Relaxed point defects in ZrNbFO4 (Cc)

Each is one defect in a periodic cell, named by the atoms that it adds and removes. Nearby atoms may have rearranged, and its site needn't be the most stable one. Unless it was free, the lattice is the bulk crystal's, which may come from another functional.

One F vacancy (F9Nb10O40Zr10, charge -1), loosely relaxed in r2SCAN:
69
Lattice="6.6375 -7.3899 -0.138 -8.0936 -2.4633 5.6802 -5.1815 -7.3899 -5.4041" pbc="T T T"
Nb -0.847 -13.51 -4.035
Zr -3.637 -11.01 -4.023
Zr -3.682 -6.02 -3.998
O -1.733 -15.139 -3.372
O -1.741 -10.168 -3.39
O 2.192 -11.914 -3.13
O -4.414 -9.463 -3.02
O -0.681 -7.612 -2.582
O -0.583 -12.519 -2.5
O -7.323 -10.109 -2.414
O 3.373 -9.463 -2.094
O -3.268 -11.92 -1.964
O -3.281 -6.992 -1.972
Nb -1.617 -11.166 -1.36
Nb -1.632 -6.222 -1.356
F 0.315 -5.38 -1.357
Zr 2.233 -11.185 -1.346
F 0.326 -10.27 -1.306
Zr 2.273 -6.236 -1.31
Zr -4.395 -13.659 -1.217
F -6.318 -12.761 -1.195
Zr -4.373 -8.752 -1.236
Nb -8.27 -8.693 -1.224
F -6.305 -7.85 -1.222
O 4.17 -7.096 -0.761
O -2.474 -14.467 -0.629
O -2.448 -9.539 -0.642
O -2.467 -4.614 -0.633
O -9.112 -11.989 -0.476
O 1.497 -7.785 -0.363
O 1.454 -2.843 -0.379
O -5.179 -15.183 -0.247
O -5.141 -10.251 -0.219
O -5.126 -5.329 -0.221
O -1.407 -12.084 0.214
O -1.397 -7.156 0.192
O -1.4 -2.244 0.212
O -8.064 -14.568 0.35
O -8.052 -9.62 0.348
O 2.67 -5.265 0.612
O -4.008 -12.717 0.813
O -3.985 -7.799 0.799
O -3.993 -2.864 0.818
O -10.661 -10.253 0.952
F -0.4 -9.403 1.428
Nb -2.35 -8.574 1.424
Zr 1.533 -8.507 1.41
F -0.4 -4.488 1.419
Nb -2.35 -3.656 1.425
Nb -9.007 -11.019 1.547
F -7.055 -11.867 1.582
Zr -5.134 -10.962 1.571
F -7.048 -6.946 1.555
Nb -8.993 -6.093 1.555
Zr -5.111 -6.064 1.56
O -3.195 -10.17 2.148
O -3.19 -5.255 2.125
O -9.872 -7.708 2.26
O 0.773 -6.984 2.406
O -5.865 -4.535 2.541
O -5.861 -9.446 2.566
O -2.122 -7.622 2.96
O -8.778 -5.158 3.106
O -4.713 -7.01 3.545
O -4.738 -2.064 3.587
Nb -3.082 -11.139 4.216
F -1.14 -10.296 4.172
Nb -3.082 -6.231 4.222
Zr -5.85 -3.806 4.322

One O vacancy (F10Nb10O39Zr10, charge +2), loosely relaxed in r2SCAN:
69
Lattice="6.6375 -7.3899 -0.138 -8.0936 -2.4633 5.6802 -5.1815 -7.3899 -5.4041" pbc="T T T"
Nb -0.969 -13.397 -4.154
F -5.695 -6.964 -4.134
Zr -3.662 -10.715 -4.027
O -1.712 -10.063 -3.468
Zr -3.748 -6.649 -3.547
O -1.783 -15.014 -3.384
O 2.251 -12.23 -3.178
O -4.25 -8.979 -3.067
O -0.67 -12.489 -2.588
O -0.718 -7.597 -2.575
O -7.294 -10.02 -2.443
O -3.229 -11.744 -2.111
O 3.355 -9.5 -2.115
O -3.246 -7.023 -1.667
Zr 2.306 -11.306 -1.471
F 0.408 -10.297 -1.361
Zr 2.267 -6.26 -1.398
F 0.337 -5.316 -1.378
Zr -4.247 -13.246 -1.299
Nb -1.492 -11.079 -1.329
F -6.294 -12.893 -1.157
Nb -8.273 -8.632 -1.244
F -6.276 -7.864 -1.154
Nb -1.503 -6.214 -1.204
Zr -4.394 -8.847 -1.07
O 4.133 -7.101 -0.788
O -2.603 -14.469 -0.626
O -2.413 -9.524 -0.612
O -2.414 -4.62 -0.603
O -9.099 -11.962 -0.524
O 1.469 -2.8 -0.444
O -5.047 -10.521 -0.306
O 1.413 -7.657 -0.309
O -5.137 -5.321 -0.242
O -1.572 -12.118 0.126
O -1.366 -2.25 0.191
O -8.044 -14.532 0.311
O -7.982 -9.574 0.304
O -1.345 -7.143 0.334
O 2.608 -5.216 0.653
O -4.137 -12.908 0.834
O -10.594 -10.14 0.831
O -4.008 -7.871 0.824
O -3.997 -2.825 0.793
F -0.408 -9.428 1.436
Zr 1.494 -8.46 1.433
Nb -2.401 -3.602 1.431
Nb -8.926 -10.958 1.513
Nb -2.345 -8.617 1.481
F -7.109 -6.936 1.51
Zr -5.153 -6.071 1.526
F -7.061 -11.893 1.571
Zr -5.113 -11.041 1.594
Nb -9.111 -6.297 1.607
F -0.333 -4.322 1.584
O -3.203 -10.229 2.141
O -3.198 -5.235 2.138
O -9.928 -7.841 2.346
O -5.894 -9.492 2.506
O -5.9 -4.521 2.453
O 0.705 -7.093 2.669
O -2.172 -7.672 3.012
O -8.854 -5.23 3.067
O -4.751 -6.966 3.559
O -4.698 -2.062 3.552
Nb -3.08 -11.168 4.197
F -1.146 -10.295 4.152
Nb -3.112 -6.192 4.175
Zr -5.829 -3.782 4.216

One Zr vacancy (F10Nb10O40Zr9, charge -4), loosely relaxed in r2SCAN:
69
Lattice="6.6375 -7.3899 -0.138 -8.0936 -2.4633 5.6802 -5.1815 -7.3899 -5.4041" pbc="T T T"
Nb -0.793 -13.501 -4.102
Zr -3.634 -11.014 -4.079
F -5.788 -7.11 -4.084
O -1.755 -15.053 -3.401
O -1.712 -10.212 -3.387
O 2.216 -11.956 -3.197
O -4.356 -9.539 -2.962
O -0.649 -12.573 -2.541
O -7.155 -10.031 -2.503
O -0.611 -7.655 -2.474
O 3.287 -9.462 -2.149
O -3.268 -11.949 -1.972
O -3.302 -6.998 -1.814
Zr 2.193 -11.277 -1.55
Nb -1.707 -11.185 -1.359
F 0.272 -10.317 -1.394
Zr 2.214 -6.259 -1.367
Nb -1.713 -6.207 -1.432
Zr -4.382 -8.699 -1.271
Nb -8.132 -8.728 -1.22
F -6.287 -7.746 -1.238
F 0.374 -5.328 -1.169
F -6.285 -12.928 -1.086
Zr -4.526 -14.144 -1.025
O 4.12 -7.063 -0.827
O -4.979 -15.923 -0.719
O -2.5 -9.535 -0.616
O -2.467 -4.592 -0.598
O -9.035 -11.967 -0.444
O 1.508 -7.795 -0.357
O -9.092 -7.186 -0.435
O 1.514 -2.575 -0.272
O -5.195 -10.193 -0.24
O -5.186 -5.265 -0.125
O -1.415 -2.217 0.144
O -1.402 -12.105 0.206
O -1.387 -7.146 0.206
O -8.059 -14.535 0.338
O -7.933 -9.647 0.331
O 2.672 -5.313 0.622
O -4.078 -12.861 0.765
O -4.045 -7.712 0.847
O -3.989 -2.816 0.858
O -10.477 -10.27 1.04
Zr 1.512 -8.458 1.44
Nb -2.4 -8.447 1.375
F -0.4 -4.444 1.366
Nb -2.376 -3.603 1.36
F -7.001 -11.907 1.538
Zr -5.097 -10.983 1.494
F -0.406 -9.355 1.483
Nb -8.955 -11.047 1.631
F -7.004 -6.876 1.625
Nb -9.023 -6.144 1.551
Zr -5.194 -5.803 1.695
O -3.251 -10.146 2.073
O -3.182 -5.174 2.209
O 0.805 -6.935 2.44
O -5.898 -9.506 2.544
O -9.504 -7.688 2.464
O -5.872 -4.335 2.768
O -2.161 -7.586 2.971
O -8.851 -5.096 3.048
O -4.513 -2.127 3.489
O -4.775 -6.946 3.594
F -1.356 -10.291 4.017
Nb -3.189 -11.146 4.143
Nb -3.138 -6.152 4.227
Zr -6.001 -3.297 4.518

One Zr vacancy (F10Nb10O40Zr9, charge -3, atomic moments summing to 0.8 μB), loosely relaxed in r2SCAN:
69
Lattice="6.6375 -7.3899 -0.138 -8.0936 -2.4633 5.6802 -5.1815 -7.3899 -5.4041" pbc="T T T"
Nb -0.813 -13.507 -4.101
Zr -3.628 -10.997 -4.093
F -5.77 -7.06 -4.07
O -1.754 -15.056 -3.398
O -1.704 -10.214 -3.387
O 2.346 -11.909 -3.227
O -4.354 -9.536 -2.969
O -0.599 -12.553 -2.553
O -7.163 -10.03 -2.505
O -0.629 -7.665 -2.471
O 3.267 -9.511 -2.158
O -3.263 -11.964 -1.983
O -3.339 -6.945 -1.828
Nb -1.713 -11.191 -1.371
Zr 2.205 -6.261 -1.364
Nb -1.71 -6.227 -1.439
Zr 2.213 -11.24 -1.343
F 0.315 -10.324 -1.346
Zr -4.374 -8.697 -1.274
Nb -8.139 -8.72 -1.207
F -6.291 -7.752 -1.243
F 0.366 -5.329 -1.162
F -6.285 -12.922 -1.101
Zr -4.527 -14.141 -1.044
O 4.112 -7.075 -0.829
O -4.99 -15.916 -0.716
O -2.496 -9.536 -0.633
O -2.483 -4.588 -0.593
O -9.015 -11.979 -0.434
O 1.509 -7.804 -0.359
O -9.099 -7.185 -0.436
O -5.199 -10.191 -0.256
O 1.512 -2.563 -0.288
O -5.188 -5.272 -0.145
O -1.425 -2.21 0.147
O -1.421 -12.109 0.198
O -1.402 -7.147 0.195
O -8.044 -14.548 0.338
O -7.926 -9.65 0.334
O 2.675 -5.306 0.616
O -4.122 -12.892 0.791
O -4.046 -7.714 0.838
O -3.988 -2.841 0.794
O -10.477 -10.273 1.033
Nb -2.407 -8.458 1.376
Zr 1.507 -8.464 1.44
F -0.405 -4.443 1.358
Nb -2.344 -3.614 1.377
Zr -5.111 -10.963 1.484
F -0.41 -9.359 1.478
F -6.995 -11.935 1.562
Nb -8.953 -11.051 1.62
F -7.006 -6.865 1.616
Nb -9.035 -6.142 1.551
Zr -5.198 -5.818 1.744
O -3.263 -10.151 2.071
O -3.19 -5.165 2.204
O 0.799 -6.94 2.421
O -5.913 -9.503 2.544
O -9.496 -7.689 2.465
O -5.868 -4.337 2.76
O -2.162 -7.585 2.962
O -8.859 -5.096 3.049
O -4.513 -2.132 3.482
O -4.775 -6.942 3.581
F -1.372 -10.288 4.01
Nb -3.199 -11.154 4.137
Nb -3.123 -6.16 4.236
Zr -6.014 -3.275 4.52

One Nb vacancy (F10Nb9O40Zr10, charge -5), loosely relaxed in r2SCAN:
69
Lattice="6.6375 -7.3899 -0.138 -8.0936 -2.4633 5.6802 -5.1815 -7.3899 -5.4041" pbc="T T T"
O 0.743 -13.082 -4.961
Nb -0.828 -13.544 -4.098
Zr -3.623 -11.088 -4.016
Zr -4.029 -6.059 -4.034
O -1.742 -15.144 -3.371
O -1.761 -10.194 -3.416
O 2.305 -11.825 -3.125
F -5.537 -7.399 -3.144
O -4.381 -9.666 -2.912
O -0.653 -12.516 -2.583
O -0.723 -7.562 -2.63
O -7.312 -10.031 -2.412
O 3.346 -9.48 -2.15
O -3.231 -11.977 -1.98
O -3.307 -6.91 -2.006
Zr 2.322 -6.207 -1.475
Nb -1.64 -11.093 -1.365
Nb -1.593 -6.246 -1.445
Zr 2.262 -11.272 -1.277
F 0.337 -10.286 -1.344
Zr -4.517 -8.556 -1.345
F 0.338 -5.363 -1.327
Zr -4.459 -13.627 -1.203
Nb -8.352 -8.67 -1.202
F -6.057 -12.516 -0.895
F -6.446 -7.826 -0.944
O -2.509 -9.5 -0.769
O 4.124 -7.117 -0.831
O -2.419 -4.569 -0.67
O -2.416 -14.392 -0.644
O -9.274 -11.785 -0.357
O 1.444 -7.697 -0.327
O 1.378 -2.873 -0.336
O -4.934 -15.211 -0.213
O -5.124 -10.067 -0.2
O -5.171 -5.351 -0.207
O -1.425 -7.157 0.126
O -1.386 -2.178 0.143
O -1.402 -11.975 0.202
O -8.117 -9.541 0.388
O 2.799 -5.267 0.596
O -4.018 -7.737 0.713
O -3.943 -12.682 0.782
O -3.98 -2.788 0.771
O -10.853 -10.23 1.046
F -0.418 -9.402 1.327
Zr -5.226 -11.068 1.412
Nb -9.16 -11.042 1.418
Nb -2.408 -8.563 1.387
Zr 1.482 -8.47 1.383
F -0.407 -4.492 1.393
Nb -2.314 -3.568 1.4
F -7.026 -6.841 1.499
Nb -8.954 -6.121 1.539
F -7.165 -11.866 1.566
Zr -4.953 -6.026 1.724
O -3.107 -5.152 1.945
O -3.267 -10.201 2.091
O -9.786 -7.626 2.286
O 0.765 -6.931 2.378
O -5.923 -9.62 2.535
O -5.846 -4.428 2.506
O -2.066 -7.727 2.875
O -8.705 -5.109 3.069
O -5.04 -7.034 3.423
O -4.805 -2.029 3.599
Nb -3.137 -11.15 4.082
F -1.165 -10.268 4.22
Zr -5.875 -3.85 4.34

One interstitial F atom (F11Nb10O40Zr10, charge +1), loosely relaxed in r2SCAN:
71
Lattice="6.6375 -7.3899 -0.138 -8.0936 -2.4633 5.6802 -5.1815 -7.3899 -5.4041" pbc="T T T"
F -4.708 -7.524 -4.87
Nb -0.898 -13.27 -4.169
Zr -3.578 -6.091 -4.085
Zr -3.655 -10.907 -3.965
F -6.728 -7.543 -3.53
O -1.737 -10.122 -3.366
O -2.361 -14.773 -3.23
O 2.089 -12.119 -3.179
O -4.464 -9.449 -2.957
O -0.699 -12.437 -2.563
O -7.354 -9.959 -2.529
O -0.597 -7.623 -2.526
O 3.35 -9.483 -2.123
O -3.246 -7.012 -2.001
O -3.247 -11.86 -1.937
O -9.895 -9.453 -1.792
Zr 2.264 -11.285 -1.451
F -6.273 -12.769 -1.261
Nb -1.622 -11.081 -1.279
F 0.362 -10.29 -1.284
Nb -1.627 -6.258 -1.334
Zr 2.188 -6.271 -1.337
F 0.289 -5.351 -1.307
Zr -4.444 -8.681 -1.204
Zr -4.33 -13.548 -1.107
Nb -8.269 -8.687 -1.136
F -6.347 -7.813 -1.055
O 4.099 -7.073 -0.759
O -2.487 -9.484 -0.6
O -2.472 -4.638 -0.638
O -2.42 -14.456 -0.545
O -9.052 -12.033 -0.442
O -5.055 -15.156 -0.342
O 1.452 -7.799 -0.291
O 1.51 -2.786 -0.345
O -5.127 -10.26 -0.249
O -5.166 -5.28 -0.183
O -1.384 -2.276 0.147
O -1.401 -7.149 0.241
O -7.946 -14.587 0.333
O -1.404 -12.047 0.252
O -7.908 -9.651 0.343
O 2.59 -5.242 0.622
O -3.963 -2.891 0.747
O -4 -12.74 0.793
O -4.052 -7.716 0.839
O -10.38 -10.184 0.911
Zr 1.431 -8.834 1.301
F -0.512 -9.412 1.401
Nb -2.453 -8.514 1.442
Nb -2.282 -3.633 1.401
Zr -5.127 -10.939 1.546
F -0.38 -4.508 1.478
F -6.99 -11.964 1.578
Nb -8.877 -11.06 1.615
Nb -8.953 -6.122 1.601
Zr -5.148 -5.914 1.633
F -7.021 -6.896 1.67
O -3.274 -10.145 2.14
O -3.157 -5.2 2.191
O -9.801 -7.716 2.29
O 1.412 -7.01 2.415
O -5.933 -9.47 2.567
O -5.799 -4.379 2.65
O -2.075 -7.587 2.963
O -8.823 -5.18 3.131
O -4.712 -6.978 3.588
F -1.255 -10.304 3.744
Nb -3.134 -11.112 4.191
Nb -3.099 -6.164 4.173
Zr -6.013 -3.618 4.456

One interstitial O atom (F10Nb10O41Zr10, charge -1, atomic moments summing to 0.8 μB), loosely relaxed in r2SCAN:
71
Lattice="6.6375 -7.3899 -0.138 -8.0936 -2.4633 5.6802 -5.1815 -7.3899 -5.4041" pbc="T T T"
F 1.021 -14.238 -4.277
Nb -0.939 -13.41 -4.113
Zr -3.688 -6.025 -3.954
Zr -3.723 -10.891 -3.931
O -1.809 -15.019 -3.434
O -1.742 -10.125 -3.39
O 2.2 -11.897 -3.097
O -4.349 -9.407 -2.878
O -0.685 -12.504 -2.554
O -0.681 -7.563 -2.56
O -7.418 -10.193 -2.373
O -3.285 -11.892 -1.966
O 3.306 -9.383 -2.028
F -6.372 -7.958 -1.993
O -3.306 -6.964 -1.911
O -9.884 -9.398 -1.806
Nb 4.952 -8.619 -1.383
Zr 2.181 -6.204 -1.366
Nb -1.677 -11.094 -1.299
Zr 2.197 -11.135 -1.325
F 0.272 -10.251 -1.342
Nb -1.665 -6.21 -1.291
F -6.321 -12.753 -1.193
Nb -8.206 -8.626 -1.196
F 0.26 -5.336 -1.215
Zr -4.378 -13.618 -1.146
Zr -4.549 -8.606 -1.09
O 4.119 -6.991 -0.753
O -2.425 -14.44 -0.581
O -2.48 -9.515 -0.588
O -2.495 -4.592 -0.597
O -9.129 -11.966 -0.482
O 1.478 -7.741 -0.364
O 1.448 -2.743 -0.326
O -5.119 -15.172 -0.198
O -5.148 -10.243 -0.211
O -5.17 -5.231 -0.162
O -1.471 -12.041 0.242
F -6.137 -7.725 0.227
O -1.331 -7.164 0.223
O -8.061 -14.47 0.35
O -8.059 -9.612 0.327
O -1.463 -2.161 0.297
O 2.616 -5.234 0.677
O -4.038 -12.675 0.818
O -3.818 -7.737 0.822
O -4.05 -2.836 0.845
O -10.639 -10.216 0.969
Zr 1.521 -8.418 1.437
F -0.448 -4.416 1.447
F -0.356 -9.448 1.473
Nb -2.269 -8.591 1.486
Zr -5.199 -6.252 1.483
Nb -2.441 -3.671 1.455
F -7.054 -11.822 1.59
Nb -9.003 -11.001 1.59
Zr -5.096 -10.978 1.57
Nb -8.975 -6.089 1.672
O -7.123 -6.607 2.111
O -3.246 -5.273 2.148
O -3.206 -10.134 2.177
O -9.865 -7.685 2.326
O -5.864 -9.415 2.549
O 0.725 -6.945 2.456
O -5.871 -4.619 2.59
O -2.091 -7.615 3.015
O -8.939 -5.089 3.202
O -4.706 -6.998 3.589
F -1.17 -10.282 4.174
Nb -3.103 -6.175 4.185
Zr -5.847 -3.735 4.356

One interstitial O atom (F10Nb10O41Zr10, charge -3, atomic moments summing to 0.9 μB), loosely relaxed in r2SCAN:
71
Lattice="6.6375 -7.3899 -0.138 -8.0936 -2.4633 5.6802 -5.1815 -7.3899 -5.4041" pbc="T T T"
F 1.033 -14.229 -4.307
Nb -0.928 -13.41 -4.129
Zr -3.68 -10.872 -3.948
Zr -3.68 -6.006 -3.931
O -1.809 -15.014 -3.431
O -1.733 -10.157 -3.386
O 2.148 -11.898 -3.086
O -4.343 -9.413 -2.872
O -0.689 -12.52 -2.559
O -0.745 -7.611 -2.507
O -7.437 -10.19 -2.369
F -6.328 -7.959 -2.088
O -3.281 -11.889 -1.953
O 3.304 -9.403 -2.03
O -3.342 -6.942 -1.909
O -9.88 -9.36 -1.787
Zr 2.202 -6.237 -1.368
Zr 2.225 -11.172 -1.295
Nb -1.675 -11.065 -1.321
F 0.291 -10.261 -1.319
Nb -1.626 -6.247 -1.314
F -6.316 -12.755 -1.178
Nb -8.147 -8.627 -1.214
F 0.286 -5.336 -1.188
Zr -4.352 -13.623 -1.111
Zr -4.539 -8.574 -1.104
O 4.125 -7.004 -0.766
O -2.483 -9.494 -0.583
O -2.442 -14.44 -0.545
O -9.132 -11.973 -0.466
O -2.524 -4.606 -0.549
O 1.466 -7.74 -0.331
O 1.475 -2.73 -0.319
O -5.15 -15.157 -0.183
O -5.139 -10.218 -0.208
O -5.21 -5.232 -0.134
F -6.134 -7.726 0.12
O -1.469 -12.038 0.217
O -8.078 -14.466 0.345
O -8.051 -9.617 0.338
O -1.335 -7.155 0.265
O -1.456 -2.177 0.268
O 2.616 -5.252 0.678
O -4.055 -12.678 0.814
O -4.039 -2.82 0.846
O -3.858 -7.698 0.856
O -10.645 -10.187 0.98
Nb -2.435 -3.684 1.431
Nb -9.001 -10.972 1.542
Zr -5.082 -11.007 1.549
F -0.374 -9.431 1.49
Nb -2.294 -8.545 1.474
Zr 1.517 -8.425 1.473
Zr -5.307 -6.216 1.543
F -0.429 -4.4 1.466
F -7.05 -11.831 1.58
Nb -8.894 -6.138 1.65
O -7.204 -6.785 2.027
O -3.221 -10.122 2.153
O -3.22 -5.282 2.178
O -9.903 -7.661 2.382
O 0.723 -6.941 2.473
O -5.882 -9.459 2.562
O -5.798 -4.535 2.585
O -2.111 -7.635 3.049
O -8.89 -5.045 3.172
O -4.74 -6.992 3.588
Nb -3.117 -11.118 4.249
F -1.16 -10.253 4.181
Nb -3.111 -6.164 4.165
Zr -5.836 -3.719 4.288

One interstitial Zr atom (F10Nb10O40Zr11, charge +4), loosely relaxed in r2SCAN:
71
Lattice="6.6375 -7.3899 -0.138 -8.0936 -2.4633 5.6802 -5.1815 -7.3899 -5.4041" pbc="T T T"
Nb -0.836 -13.44 -4.067
Zr -3.797 -11.053 -4.021
F -5.562 -6.919 -3.954
Zr -3.651 -6.053 -4.031
O -1.823 -10.281 -3.366
O -1.741 -15.08 -3.338
O 2.376 -11.891 -3.171
O -4.424 -9.505 -3.011
O -0.651 -7.613 -2.853
O -0.647 -12.524 -2.528
O -7.272 -10.076 -2.417
O 3.327 -9.373 -2.09
O -3.222 -7.003 -2.029
O -3.286 -11.974 -1.923
F 0.345 -5.501 -1.558
Nb -1.69 -11.094 -1.356
Zr 2.172 -11.138 -1.41
F 0.253 -10.262 -1.381
Nb -8.319 -8.633 -1.428
Zr -4.632 -13.547 -1.326
Zr -4.435 -8.69 -1.272
Nb -1.683 -6.189 -1.292
F -6.442 -12.638 -1.222
Zr 2.371 -6.294 -1.197
F -6.326 -7.841 -1.149
O 4.211 -7.054 -0.713
O -2.497 -9.523 -0.622
O -2.488 -4.62 -0.607
O -9.164 -12.039 -0.517
O 1.472 -7.799 -0.382
O 1.473 -2.926 -0.391
O -5.164 -5.299 -0.319
O -4.978 -15.12 -0.242
O -5.139 -10.19 -0.187
O -8.766 -7.254 -0.139
O -1.37 -12.027 0.228
O -7.961 -9.788 0.232
O -1.371 -7.186 0.19
O -1.379 -2.256 0.212
O -8.034 -14.529 0.368
O -4.111 -12.645 0.741
O 2.657 -5.344 0.692
O -4.01 -7.724 0.786
O -4.007 -2.847 0.796
O -10.648 -10.311 0.886
Nb -2.447 -13.196 1.345
Nb -9.124 -11.336 1.368
F -0.504 -9.436 1.417
Zr 1.381 -8.582 1.38
Nb -2.427 -8.54 1.415
F -0.48 -4.58 1.428
Nb -2.37 -3.595 1.426
Zr -5.18 -10.957 1.546
Zr -5.015 -5.875 1.503
F -7.075 -11.903 1.601
Zr -7.807 -8.609 1.782
F -6.988 -6.705 1.778
O -3.304 -10.105 2.159
O -3.165 -5.218 2.17
O -9.638 -7.654 2.283
O 0.81 -6.996 2.388
O -6.037 -9.308 2.5
O -5.849 -4.392 2.475
O -2.08 -7.59 2.976
O -8.756 -5.055 3.12
O -4.744 -6.995 3.54
O -4.777 -2.036 3.576
Nb -3.111 -6.302 4.149
Nb -3.098 -11.153 4.224
F -1.196 -10.227 4.232
Zr -5.987 -3.815 4.289

One interstitial Nb atom (F10Nb11O40Zr10, charge +5), loosely relaxed in r2SCAN:
71
Lattice="6.6375 -7.3899 -0.138 -8.0936 -2.4633 5.6802 -5.1815 -7.3899 -5.4041" pbc="T T T"
Nb -1.014 -13.488 -4.125
Zr -3.56 -10.734 -4.085
F -5.715 -6.937 -4.03
Zr -3.67 -6.869 -3.704
O -1.625 -10.131 -3.46
O -1.816 -15.03 -3.35
O -4.172 -8.946 -3.146
O 2.114 -12.172 -3.034
O -0.698 -12.526 -2.597
O -0.768 -7.592 -2.618
O -7.193 -9.952 -2.442
O -3.25 -11.762 -2.135
O 3.351 -9.429 -2.113
O -3.302 -6.962 -1.701
Zr -4.155 -13.401 -1.441
F 0.292 -5.352 -1.355
Nb -1.54 -11.118 -1.312
F 0.377 -10.343 -1.3
Zr 2.19 -6.284 -1.323
Nb -8.251 -8.683 -1.202
Nb -1.578 -6.208 -1.234
Zr 2.335 -11.182 -1.145
Zr -4.366 -8.822 -1.128
F -6.235 -12.94 -1.035
F -6.265 -7.838 -1.038
O 4.158 -7.045 -0.757
O -2.607 -14.507 -0.625
O -9.072 -12.018 -0.556
O -2.411 -9.537 -0.637
O -2.408 -4.589 -0.556
O 1.493 -2.854 -0.509
O 1.476 -7.816 -0.358
O -5.082 -10.421 -0.301
O -5.155 -5.333 -0.226
O -5.299 -15.359 0.126
O -1.717 -12.164 0.154
O -1.327 -2.209 0.205
O -7.975 -14.375 0.335
O -7.923 -9.66 0.308
O -1.329 -7.163 0.292
O 2.624 -5.225 0.609
O -4.373 -12.901 0.836
O -10.515 -10.326 0.775
O -3.981 -7.882 0.821
O -3.932 -2.87 0.845
Nb -6.18 -13.98 0.926
F -0.4 -9.51 1.446
Zr 1.485 -8.553 1.422
Zr -5.374 -6.306 1.407
Nb -8.867 -11.016 1.514
Nb -2.272 -8.56 1.471
F -7.293 -7.053 1.495
Nb -2.218 -3.562 1.453
F -6.902 -11.984 1.565
Zr -5.009 -10.779 1.612
Nb -9.195 -6.287 1.617
F -0.258 -4.314 1.562
O -3.129 -10.189 2.178
O -2.994 -5.225 2.186
O -10.02 -7.827 2.343
O -5.764 -4.686 2.415
O -5.963 -9.355 2.5
O 0.659 -7.085 2.471
O -2.121 -7.686 3.045
O -8.916 -5.25 3.061
O -4.792 -7.017 3.467
O -4.654 -2.115 3.545
Nb -3.228 -6.127 3.894
F -1.134 -10.353 4.123
Zr -5.852 -3.828 4.13
Nb -3.089 -11.114 4.204

F in place of one Zr atom (F11Nb10O40Zr9, charge -1), loosely relaxed in r2SCAN:
70
Lattice="6.6375 -7.3899 -0.138 -8.0936 -2.4633 5.6802 -5.1815 -7.3899 -5.4041" pbc="T T T"
Nb -0.837 -13.565 -4.064
Zr -3.601 -11.027 -4.032
F -5.831 -7.164 -3.988
O -1.729 -10.208 -3.407
O -1.866 -15.079 -3.338
O 2.32 -11.926 -3.217
O -4.427 -9.569 -2.999
O -0.683 -7.655 -2.555
O -0.618 -12.564 -2.549
O -7.315 -10.05 -2.494
O 3.376 -9.455 -2.089
O -3.234 -12.005 -2.002
O -3.331 -7.047 -1.805
O -5.066 -15.198 -1.536
Zr 2.339 -11.257 -1.377
Nb -1.571 -11.133 -1.356
Nb -1.71 -6.311 -1.426
F 0.372 -10.328 -1.348
Zr -4.448 -8.755 -1.28
Zr 2.201 -6.223 -1.284
Nb -8.295 -8.673 -1.172
F -6.36 -7.847 -1.21
F -6.322 -12.786 -1.098
F 0.325 -5.406 -1.145
Zr -4.314 -13.446 -0.99
O 4.13 -7.072 -0.758
O -2.483 -9.579 -0.664
O -2.463 -4.631 -0.609
O -2.53 -14.495 -0.505
O -9.095 -12.025 -0.494
O 1.487 -2.904 -0.406
O -5.104 -10.318 -0.23
O 1.492 -7.774 -0.235
O -5.159 -5.313 -0.243
O -1.386 -12.082 0.17
O -1.391 -7.198 0.216
O -1.4 -2.253 0.177
O -7.967 -9.639 0.332
O -8.065 -14.576 0.363
O 2.648 -5.358 0.689
O -3.99 -2.912 0.73
O -4.057 -7.813 0.802
O -3.993 -12.729 0.928
O -10.563 -10.301 0.862
F -5.47 -14.985 1.234
F -0.432 -9.445 1.441
Zr 1.538 -8.702 1.41
Nb -2.38 -8.517 1.376
Nb -2.278 -3.667 1.401
Nb -9.03 -11.025 1.526
F -0.383 -4.531 1.473
F -7.023 -11.876 1.577
Zr -5.135 -10.908 1.609
F -6.99 -6.906 1.565
Zr -5.08 -6.001 1.561
Nb -8.923 -6.112 1.688
O -3.166 -5.222 2.143
O -3.214 -10.147 2.165
O -9.533 -7.612 2.532
O -5.817 -4.476 2.546
O -5.925 -9.432 2.605
O 0.643 -7.175 2.642
O -2.23 -7.59 2.931
O -8.667 -5.026 3.135
O -4.759 -6.978 3.593
O -4.66 -2.143 3.585
Nb -3.089 -11.095 4.202
F -1.161 -10.241 4.243
Nb -3.106 -6.244 4.23
Zr -5.914 -3.78 4.372
